Relaxed structures from a DFT study of interstitial Cu at the I3 (T2) stacking fault on (0001) in Si (P63/mmc)

They can include metastable forms, forms that only their symmetry keeps from distorting, and reference structures, such as a clean host or a free molecule. Many lattices were held, and may come from another functional. Learned potentials proposed many of the starting structures, and made any amorphous part.

A periodic cell with the fault and a point defect at one site (1 Cu and 240 Si atoms, charge +1), relaxed in r2SCAN:
241
Lattice="11.487 -6.632 0 0 13.264 0 0 0 31.6319" pbc="T T T"
Si 5.753 -3.322 0.024
Si 9.575 -3.318 0.023
Si 7.659 -0.001 0.023
Si 1.916 3.326 0.024
Si 5.744 3.314 0.023
Si 9.564 3.31 0.024
Si 0.001 6.631 0.023
Si 3.83 6.631 0.023
Si 7.66 6.631 0.023
Cu 1.931 -1.113 1.208
Si 5.754 -3.322 2.39
Si 9.575 -3.319 2.391
Si 0.013 -0.008 2.434
Si 3.822 -0.007 2.436
Si 7.659 -0.002 2.39
Si 1.916 3.325 2.39
Si 5.744 3.314 2.391
Si 9.565 3.31 2.39
Si 0.002 6.631 2.391
Si 3.831 6.631 2.39
Si 7.661 6.631 2.39
Si 1.916 9.956 2.436
Si 7.666 -4.425 3.198
Si 5.75 -1.118 3.193
Si 9.574 -1.107 3.195
Si 0.01 2.218 3.192
Si 3.823 2.219 3.193
Si 7.653 2.206 3.198
Si 11.476 2.21 3.193
Si 1.916 5.533 3.198
Si 5.746 5.526 3.195
Si 9.57 5.515 3.192
Si 3.843 8.843 3.193
Si 1.916 -1.107 3.447
Si 7.661 -4.423 5.566
Si 5.747 -1.11 5.566
Si 9.574 -1.106 5.564
Si 0.004 2.214 5.565
Si 3.828 2.215 5.566
Si 7.657 2.209 5.566
Si 11.483 2.21 5.566
Si 1.916 5.528 5.566
Si 5.745 5.526 5.564
Si 9.572 5.522 5.565
Si 3.835 8.842 5.566
Si 1.916 -1.106 5.762
Si 11.455 -6.614 6.404
Si 5.747 -3.318 6.37
Si 9.574 -3.315 6.365
Si 3.863 0.019 6.404
Si 7.66 -0.001 6.365
Si 1.915 3.319 6.369
Si 5.744 3.317 6.365
Si 9.571 3.314 6.369
Si -0.001 6.631 6.365
Si 3.831 6.631 6.365
Si 7.658 6.631 6.365
Si 1.915 9.91 6.404
Si 5.743 -3.315 8.738
Si 9.572 -3.314 8.734
Si 7.659 0.001 8.734
Si 1.914 3.317 8.738
Si 5.744 3.318 8.735
Si 9.573 3.317 8.738
Si -0.001 6.632 8.734
Si 3.829 6.632 8.734
Si 7.657 6.633 8.734
Si 11.477 -6.625 8.765
Si 3.84 0.007 8.765
Si 1.915 9.937 8.765
Si 7.659 -4.421 9.532
Si 11.486 -4.412 9.544
Si 1.915 -1.104 9.539
Si 5.752 -1.107 9.544
Si 9.573 -1.104 9.532
Si 3.831 2.221 9.544
Si 7.657 2.212 9.532
Si 11.48 2.207 9.544
Si 1.914 5.529 9.532
Si 5.743 5.528 9.532
Si 9.564 5.525 9.543
Si 3.836 8.839 9.544
Si 7.658 -4.419 11.903
Si 11.485 -4.415 11.911
Si 1.913 -1.102 11.909
Si 5.745 -1.104 11.911
Si 9.571 -1.103 11.902
Si 3.828 2.217 11.911
Si 7.656 2.213 11.903
Si 11.483 2.212 11.911
Si 1.913 5.53 11.903
Si 5.742 5.529 11.902
Si 9.568 5.528 11.911
Si 3.831 8.844 11.911
Si 11.484 -6.628 12.698
Si 5.744 -3.315 12.7
Si 9.569 -3.312 12.697
Si 3.829 0.003 12.698
Si 7.659 0.004 12.698
Si 11.485 0.001 12.698
Si 1.913 3.321 12.7
Si 5.744 3.32 12.698
Si 9.569 3.318 12.7
Si 3.828 6.633 12.697
Si 7.654 6.636 12.697
Si 1.913 9.949 12.698
Si 11.485 -6.628 15.047
Si 5.742 -3.313 15.049
Si 9.57 -3.311 15.047
Si 3.827 0.004 15.047
Si 7.657 0.005 15.047
Si 11.485 0.003 15.047
Si 1.913 3.321 15.048
Si 5.743 3.32 15.047
Si 9.57 3.319 15.048
Si 3.827 6.635 15.047
Si 7.655 6.636 15.047
Si 1.913 9.951 15.047
Si 9.57 -5.522 15.837
Si 3.827 -2.207 15.838
Si 7.656 -2.206 15.838
Si 11.484 -2.207 15.838
Si 1.912 1.109 15.838
Si 5.742 1.109 15.837
Si 9.571 1.109 15.838
Si 3.828 4.425 15.838
Si 7.656 4.426 15.838
Si 11.485 4.425 15.838
Si 1.913 7.74 15.837
Si 5.741 7.741 15.838
Si 9.57 -5.522 18.208
Si 3.827 -2.206 18.209
Si 7.656 -2.206 18.208
Si 11.484 -2.207 18.208
Si 1.912 1.11 18.209
Si 5.742 1.11 18.209
Si 9.571 1.109 18.208
Si 3.828 4.425 18.208
Si 7.656 4.426 18.208
Si 11.484 4.426 18.209
Si 1.912 7.741 18.208
Si 5.741 7.741 18.208
Si 11.484 -6.627 18.999
Si 5.742 -3.312 18.997
Si 9.569 -3.311 18.999
Si 3.827 0.005 18.999
Si 7.657 0.005 18.999
Si 11.485 0.003 18.999
Si 1.912 3.321 18.997
Si 5.742 3.321 18.999
Si 9.57 3.32 18.997
Si 3.827 6.635 18.999
Si 7.655 6.637 18.999
Si 1.912 9.952 18.999
Si 11.484 -6.628 21.349
Si 5.744 -3.314 21.346
Si 9.569 -3.311 21.348
Si 3.828 0.004 21.349
Si 7.658 0.004 21.348
Si 11.484 0.002 21.348
Si 1.912 3.322 21.346
Si 5.743 3.321 21.348
Si 9.568 3.318 21.346
Si 3.827 6.634 21.348
Si 7.654 6.636 21.348
Si 1.912 9.95 21.349
Si 7.657 -4.418 22.143
Si 11.485 -4.415 22.135
Si 1.913 -1.102 22.138
Si 5.744 -1.103 22.135
Si 9.57 -1.102 22.143
Si 3.827 2.218 22.135
Si 7.655 2.214 22.143
Si 11.482 2.212 22.135
Si 1.913 5.531 22.143
Si 5.741 5.53 22.143
Si 9.567 5.529 22.135
Si 3.83 8.845 22.135
Si 7.657 -4.419 24.513
Si 11.484 -4.411 24.502
Si 1.914 -1.103 24.508
Si 5.751 -1.106 24.502
Si 9.571 -1.103 24.513
Si 3.829 2.222 24.502
Si 7.656 2.213 24.513
Si 11.479 2.208 24.502
Si 1.913 5.53 24.513
Si 5.742 5.529 24.514
Si 9.563 5.527 24.502
Si 3.834 8.839 24.502
Si 11.475 -6.624 25.281
Si 5.742 -3.314 25.307
Si 9.571 -3.313 25.311
Si 3.839 0.008 25.281
Si 7.658 0.002 25.311
Si 11.485 0.001 25.311
Si 1.913 3.318 25.308
Si 5.743 3.319 25.311
Si 9.572 3.319 25.308
Si 3.828 6.633 25.311
Si 7.656 6.634 25.311
Si 1.913 9.938 25.281
Si 11.455 -6.613 27.642
Si 3.861 0.019 27.642
Si 1.914 9.911 27.642
Si 5.746 -3.317 27.676
Si 9.573 -3.314 27.68
Si 7.659 0 27.68
Si 11.485 0 27.68
Si 1.914 3.32 27.676
Si 5.743 3.318 27.68
Si 9.57 3.316 27.676
Si 3.83 6.632 27.68
Si 7.657 6.632 27.68
Si 1.915 -1.105 28.285
Si 7.66 -4.422 28.479
Si 5.747 -1.109 28.48
Si 9.573 -1.105 28.482
Si 0.003 2.215 28.48
Si 3.827 2.215 28.48
Si 7.656 2.21 28.479
Si 11.482 2.211 28.48
Si 1.915 5.529 28.479
Si 5.744 5.527 28.482
Si 9.571 5.523 28.48
Si 3.834 8.843 28.479
Si 1.915 -1.107 30.6
Si 7.665 -4.425 30.847
Si 9.574 -1.107 30.85
Si 7.653 2.207 30.847
Si 1.916 5.533 30.847
Si 5.745 5.526 30.85
Si 5.75 -1.117 30.853
Si 0.009 2.218 30.853
Si 3.823 2.22 30.853
Si 11.476 2.211 30.853
Si 9.57 5.515 30.853
Si 3.842 8.843 30.852
Si 0.013 -0.008 31.612
Si 3.822 -0.006 31.61
Si 1.916 9.956 31.61

A periodic cell with the fault and a point defect at one site (1 Cu and 240 Si atoms, charge +1), relaxed in r2SCAN:
241
Lattice="11.487 -6.632 0 0 13.264 0 0 0 31.6319" pbc="T T T"
Si 9.558 -3.318 0.026
Si 3.831 0.01 0.026
Si 7.656 -0.001 0.028
Si 11.485 -0.008 0.031
Si 1.925 3.314 0.026
Si 5.747 3.318 0.031
Si 9.578 3.306 0.025
Si 3.827 6.631 0.028
Si 7.651 6.642 0.026
Si 1.905 9.937 0.025
Si 5.735 9.95 0.031
Si 11.485 6.63 0.279
Si 9.564 -3.316 2.399
Si 3.828 0.004 2.399
Si 7.654 0 2.397
Si 11.484 -0.002 2.399
Si 1.916 3.315 2.399
Si 5.742 3.316 2.399
Si 9.572 3.312 2.399
Si 3.826 6.632 2.397
Si 7.652 6.636 2.399
Si 1.909 9.944 2.399
Si 5.738 9.949 2.399
Si 11.483 6.632 2.595
Si 11.483 -4.383 3.237
Si 5.741 -1.105 3.198
Si 9.568 -1.105 3.198
Si 3.828 2.212 3.203
Si 7.655 2.209 3.198
Si 11.483 2.207 3.202
Si 1.912 5.527 3.198
Si 5.739 5.527 3.198
Si 9.536 5.508 3.237
Si 3.825 8.841 3.198
Si 7.652 8.844 3.203
Si 1.943 12.14 3.237
Si 11.482 -4.408 5.599
Si 5.74 -1.105 5.568
Si 9.567 -1.104 5.568
Si 3.824 2.211 5.572
Si 7.653 2.211 5.568
Si 11.482 2.212 5.572
Si 1.91 5.528 5.568
Si 5.738 5.527 5.568
Si 9.557 5.521 5.599
Si 3.825 8.843 5.568
Si 7.653 8.843 5.572
Si 1.92 12.153 5.598
Si 9.561 -3.31 6.378
Si 3.832 0.004 6.378
Si 7.653 0.001 6.366
Si 11.482 0 6.367
Si 1.916 3.322 6.377
Si 5.739 3.317 6.366
Si 9.566 3.308 6.378
Si 3.824 6.633 6.366
Si 7.645 6.636 6.378
Si 11.482 6.633 6.373
Si 1.911 9.94 6.377
Si 5.738 9.949 6.367
Si 11.482 -6.63 8.741
Si 5.738 -3.314 8.735
Si 9.565 -3.313 8.743
Si 3.827 0.003 8.743
Si 7.653 0.002 8.734
Si 11.482 0.001 8.735
Si 1.912 3.32 8.743
Si 5.74 3.318 8.735
Si 9.567 3.314 8.743
Si 3.824 6.634 8.734
Si 7.65 6.635 8.743
Si 1.91 9.946 8.743
Si 7.651 -4.418 9.536
Si 11.482 -4.418 9.534
Si 1.911 -1.104 9.534
Si 5.741 -1.104 9.534
Si 9.567 -1.101 9.534
Si 3.827 2.214 9.536
Si 7.652 2.211 9.534
Si 11.482 2.21 9.536
Si 1.91 5.531 9.534
Si 5.737 5.528 9.534
Si 9.567 5.528 9.534
Si 3.826 8.843 9.534
Si 7.653 -4.418 11.904
Si 11.483 -4.418 11.903
Si 1.911 -1.103 11.903
Si 5.74 -1.103 11.902
Si 9.568 -1.102 11.902
Si 3.826 2.214 11.904
Si 7.653 2.213 11.902
Si 11.483 2.212 11.904
Si 1.911 5.53 11.902
Si 5.739 5.529 11.902
Si 9.568 5.529 11.903
Si 3.826 8.845 11.902
Si 11.483 -6.629 12.693
Si 5.739 -3.313 12.694
Si 9.568 -3.313 12.694
Si 3.826 0.002 12.694
Si 7.654 0.003 12.693
Si 11.483 0.002 12.694
Si 1.911 3.319 12.694
Si 5.74 3.319 12.694
Si 9.568 3.318 12.694
Si 3.825 6.635 12.693
Si 7.653 6.634 12.694
Si 1.911 9.95 12.694
Si 11.485 -6.629 15.043
Si 5.741 -3.313 15.042
Si 9.57 -3.313 15.043
Si 3.827 0.003 15.043
Si 7.656 0.003 15.042
Si 11.485 0.002 15.042
Si 1.913 3.319 15.043
Si 5.742 3.32 15.042
Si 9.57 3.318 15.043
Si 3.827 6.635 15.042
Si 7.655 6.635 15.043
Si 1.913 9.95 15.043
Si 9.57 -5.524 15.833
Si 3.827 -2.208 15.834
Si 7.655 -2.207 15.832
Si 11.485 -2.208 15.834
Si 1.913 1.108 15.833
Si 5.742 1.109 15.832
Si 9.57 1.107 15.832
Si 3.828 4.425 15.832
Si 7.656 4.424 15.834
Si 11.485 4.424 15.833
Si 1.912 7.739 15.832
Si 5.74 7.741 15.832
Si 9.571 -5.524 18.203
Si 3.829 -2.209 18.204
Si 7.654 -2.207 18.202
Si 1.915 1.108 18.203
Si 5.745 1.11 18.202
Si 9.572 1.104 18.202
Si -0.001 4.424 18.204
Si 3.831 4.425 18.202
Si 7.657 4.423 18.204
Si 1.913 7.736 18.202
Si 5.74 7.742 18.202
Si -0.001 11.055 18.203
Si 5.742 -3.313 18.997
Si 9.569 -3.311 18.99
Si 0 0.002 18.992
Si 3.832 0.004 18.99
Si 7.657 0.002 18.997
Si 1.917 3.321 18.99
Si 5.743 3.319 18.997
Si 9.572 3.315 18.99
Si -0.001 6.634 18.997
Si 3.828 6.635 18.997
Si 7.654 6.636 18.99
Si 1.914 9.947 18.99
Si 5.742 -3.315 21.348
Si 9.565 -3.309 21.337
Si 0 0.001 21.342
Si 3.837 0.004 21.337
Si 7.658 0.001 21.348
Si 1.921 3.323 21.337
Si 5.744 3.317 21.348
Si 9.571 3.309 21.337
Si 0 6.632 21.348
Si 3.829 6.633 21.348
Si 7.65 6.636 21.337
Si 1.916 9.941 21.337
Si 7.658 -4.42 22.138
Si 1.925 -1.11 22.111
Si 5.745 -1.104 22.142
Si 9.572 -1.103 22.142
Si 0 2.224 22.111
Si 3.829 2.212 22.138
Si 7.658 2.211 22.142
Si 1.915 5.529 22.141
Si 5.743 5.528 22.141
Si 9.562 5.522 22.111
Si 0 8.844 22.138
Si 3.829 8.843 22.142
Si 7.656 -4.42 24.509
Si 1.947 -1.124 24.475
Si 5.745 -1.105 24.513
Si 9.572 -1.104 24.513
Si 0 2.249 24.475
Si 3.832 2.212 24.509
Si 7.659 2.209 24.513
Si 1.916 5.527 24.513
Si 5.743 5.527 24.513
Si 9.541 5.509 24.475
Si 0 8.84 24.509
Si 3.829 8.841 24.513
Si 0 0.001 25.117
Si 5.742 -3.315 25.312
Si 9.568 -3.316 25.312
Si 3.832 0.004 25.312
Si 7.658 0 25.314
Si 1.92 3.316 25.312
Si 5.746 3.317 25.311
Si 9.575 3.312 25.312
Si 0 6.63 25.311
Si 3.829 6.632 25.314
Si 7.656 6.636 25.312
Si 1.912 9.944 25.312
Si -0.001 13.262 27.432
Si 9.56 -3.318 27.685
Si 3.833 0.009 27.685
Si 7.657 -0.001 27.682
Si 1.926 3.314 27.685
Si 5.749 3.318 27.679
Si 9.579 3.306 27.685
Si -0.001 6.624 27.679
Si 3.828 6.631 27.682
Si 7.653 6.642 27.685
Si 1.907 9.938 27.685
Si 5.737 9.95 27.68
Si 1.904 -1.101 28.443
Si 0 2.2 28.443
Si 9.582 5.531 28.443
Si 7.648 -4.417 28.488
Si 5.742 -1.106 28.487
Si 9.572 -1.107 28.487
Si 3.838 2.215 28.488
Si 7.658 2.211 28.487
Si 1.914 5.525 28.487
Si 5.744 5.526 28.487
Si 0 8.831 28.488
Si 3.828 8.842 28.487
Cu 11.484 -6.623 29.672
Si 11.485 -4.432 30.9
Si 5.741 -1.106 30.855
Si 9.571 -1.107 30.855
Si 3.836 2.215 30.854
Si 7.657 2.211 30.855
Si 11.485 2.199 30.854
Si 1.912 5.525 30.855
Si 5.743 5.526 30.855
Si 9.581 5.532 30.899
Si 3.827 8.842 30.855
Si 7.647 8.847 30.855
Si 1.903 12.163 30.899

A periodic cell with the fault and a point defect at one site (1 Cu and 240 Si atoms, charge +1), relaxed in r2SCAN:
241
Lattice="11.487 -6.632 0 0 13.264 0 0 0 31.6319" pbc="T T T"
Si 5.743 -3.316 0.023
Si 9.571 -3.316 0.023
Si -0.001 0 0.023
Si 3.828 0 0.023
Si 7.657 0 0.023
Si 1.913 3.316 0.023
Si 5.743 3.316 0.023
Si 9.572 3.316 0.023
Si -0.001 6.632 0.023
Si 3.828 6.632 0.023
Si 7.657 6.632 0.023
Si 1.914 9.948 0.023
Si 5.743 -3.316 2.391
Si 9.572 -3.316 2.391
Si 0 0 2.391
Si 3.829 0 2.391
Si 7.658 0 2.391
Si 1.914 3.316 2.391
Si 5.743 3.316 2.392
Si 9.572 3.316 2.391
Si 0 6.632 2.391
Si 3.829 6.632 2.391
Si 7.658 6.632 2.391
Si 1.914 9.948 2.391
Si 7.658 -4.421 3.188
Si 1.914 -1.105 3.188
Si 5.744 -1.105 3.188
Si 9.573 -1.105 3.188
Si 0 2.211 3.188
Si 3.829 2.211 3.188
Si 7.658 2.211 3.188
Si 1.914 5.527 3.188
Si 5.744 5.527 3.188
Si 9.573 5.527 3.188
Si 0 8.843 3.188
Si 3.829 8.843 3.188
Si 7.659 -4.421 5.557
Si 1.915 -1.106 5.556
Si 5.745 -1.105 5.556
Si 9.573 -1.105 5.556
Si 0 2.211 5.556
Si 3.83 2.211 5.556
Si 7.66 2.211 5.556
Si 1.915 5.528 5.556
Si 5.745 5.528 5.556
Si 9.574 5.527 5.556
Si 0.001 8.843 5.557
Si 3.83 8.843 5.556
Si 5.744 -3.316 6.354
Si 9.573 -3.315 6.354
Si 0.001 0 6.353
Si 3.83 0 6.352
Si 7.658 0 6.353
Si 1.915 3.317 6.352
Si 5.745 3.317 6.352
Si 9.574 3.317 6.354
Si 0 6.632 6.354
Si 3.83 6.632 6.353
Si 7.659 6.632 6.354
Si 1.915 9.948 6.354
Si 5.745 -3.316 8.722
Si 9.573 -3.315 8.722
Si 0.002 0 8.721
Si 3.831 -0.001 8.72
Si 7.66 0 8.721
Si 1.915 3.317 8.72
Si 5.746 3.317 8.72
Si 9.575 3.317 8.722
Si 0.001 6.633 8.722
Si 3.831 6.633 8.721
Si 7.661 6.633 8.722
Si 1.916 9.947 8.722
Si 7.66 -4.421 9.52
Si 1.916 -1.105 9.517
Si 5.746 -1.105 9.517
Si 9.574 -1.105 9.52
Si 0.001 2.211 9.517
Si 3.831 2.211 9.511
Si 7.66 2.211 9.517
Si 1.916 5.528 9.517
Si 5.746 5.528 9.517
Si 9.575 5.528 9.52
Si 0.002 8.843 9.52
Si 3.831 8.843 9.519
Si 7.66 -4.421 11.89
Si 11.485 -4.421 11.886
Si 5.747 -1.108 11.887
Si 9.576 -1.105 11.89
Si 3.831 2.211 11.88
Si 7.664 2.212 11.887
Si 1.915 5.53 11.886
Si 5.748 5.53 11.887
Si 9.574 5.527 11.891
Si 0.002 8.843 11.89
Si 3.831 8.844 11.89
Si 1.915 12.156 11.887
Si 5.746 -3.317 12.684
Si 9.573 -3.315 12.684
Si 0.004 0.002 12.681
Si 3.831 0.001 12.667
Si 7.658 0.001 12.68
Si 1.917 3.316 12.667
Si 5.744 3.316 12.667
Si 9.575 3.317 12.684
Si 0.001 6.633 12.684
Si 3.831 6.631 12.68
Si 7.661 6.633 12.684
Si 1.916 9.947 12.684
Si 5.746 -3.312 15.034
Si 9.577 -3.317 15.034
Si 3.832 -0.013 15.018
Si 7.691 -0.016 15.032
Si 1.905 3.325 15.017
Si 5.757 3.323 15.018
Si 9.573 3.316 15.034
Si 0.006 6.631 15.034
Si 7.659 6.631 15.034
Si 11.463 6.617 15.033
Si 3.833 6.667 15.032
Si 1.917 9.951 15.034
Si 9.567 -5.524 15.838
Si 7.662 -2.219 15.838
Si 11.485 -2.209 15.839
Si 1.902 1.098 15.812
Si 5.765 1.093 15.809
Si 9.585 1.109 15.838
Si 3.83 4.445 15.81
Si 7.662 4.423 15.839
Si 1.91 7.743 15.839
Si 5.754 7.744 15.839
Si 0.001 11.046 15.838
Si 3.831 11.05 15.839
Cu 3.853 2.221 16.997
Si 9.567 -5.524 18.209
Si 7.661 -2.218 18.208
Si 11.485 -2.209 18.209
Si 1.905 1.099 18.232
Si 5.761 1.095 18.234
Si 9.583 1.109 18.208
Si 3.829 4.44 18.234
Si 7.661 4.423 18.209
Si 1.91 7.743 18.209
Si 5.752 7.744 18.208
Si 0 11.046 18.208
Si 3.83 11.05 18.209
Si 5.745 -3.312 19.013
Si 9.576 -3.317 19.013
Si 3.831 -0.013 19.029
Si 7.687 -0.014 19.013
Si 1.904 3.323 19.029
Si 5.755 3.322 19.028
Si 9.572 3.316 19.012
Si 0.004 6.631 19.013
Si 7.658 6.631 19.012
Si 11.465 6.619 19.013
Si 3.832 6.663 19.013
Si 1.916 9.951 19.013
Si 5.744 -3.317 21.362
Si 9.571 -3.316 21.362
Si 0.003 0.001 21.364
Si 3.829 0 21.379
Si 7.656 0.001 21.365
Si 1.915 3.316 21.379
Si 5.742 3.316 21.379
Si 9.574 3.316 21.362
Si -0.001 6.633 21.362
Si 3.829 6.63 21.365
Si 7.659 6.633 21.362
Si 1.914 9.947 21.362
Si 7.658 -4.421 22.156
Si 11.484 -4.421 22.16
Si 5.745 -1.108 22.16
Si 9.573 -1.106 22.156
Si 3.829 2.211 22.167
Si 7.661 2.211 22.159
Si 1.913 5.53 22.16
Si 5.746 5.53 22.159
Si 9.573 5.527 22.155
Si 0 8.843 22.156
Si 3.829 8.843 22.155
Si 1.913 12.155 22.16
Si 7.657 -4.421 24.526
Si 11.486 -4.422 24.529
Si 1.913 -1.106 24.53
Si 5.743 -1.106 24.529
Si 9.571 -1.105 24.526
Si 3.828 2.211 24.535
Si 7.658 2.211 24.529
Si 1.914 5.528 24.529
Si 5.743 5.527 24.529
Si 9.573 5.527 24.526
Si -0.001 8.843 24.526
Si 3.828 8.842 24.526
Si 9.571 -3.316 25.324
Si -0.001 0 25.326
Si 3.828 -0.001 25.327
Si 7.657 0 25.325
Si 11.485 0 25.324
Si 1.912 3.317 25.326
Si 5.744 3.317 25.326
Si 9.573 3.317 25.324
Si 3.828 6.632 25.326
Si 7.658 6.632 25.324
Si 1.914 9.947 25.324
Si 5.743 9.947 25.324
Si 9.571 -3.316 27.692
Si -0.001 0 27.694
Si 3.828 -0.001 27.694
Si 7.656 0 27.694
Si 11.485 0 27.692
Si 1.913 3.316 27.694
Si 5.742 3.316 27.694
Si 9.571 3.316 27.692
Si 3.828 6.632 27.694
Si 7.657 6.632 27.692
Si 1.913 9.947 27.692
Si 5.742 9.947 27.692
Si 7.657 -4.421 28.489
Si 11.485 -4.421 28.49
Si 1.913 -1.106 28.49
Si 5.743 -1.106 28.49
Si 9.571 -1.105 28.49
Si 3.828 2.211 28.49
Si 7.658 2.211 28.49
Si 1.913 5.527 28.49
Si 5.743 5.527 28.49
Si 9.572 5.527 28.49
Si -0.001 8.843 28.489
Si 3.828 8.843 28.49
Si 7.657 -4.421 30.858
Si 1.914 -1.105 30.858
Si 5.743 -1.106 30.858
Si 9.572 -1.105 30.858
Si -0.001 2.211 30.858
Si 3.828 2.211 30.859
Si 7.657 2.211 30.858
Si 1.913 5.527 30.858
Si 5.743 5.527 30.858
Si 9.572 5.527 30.858
Si -0.001 8.843 30.858
Si 3.828 8.843 30.858
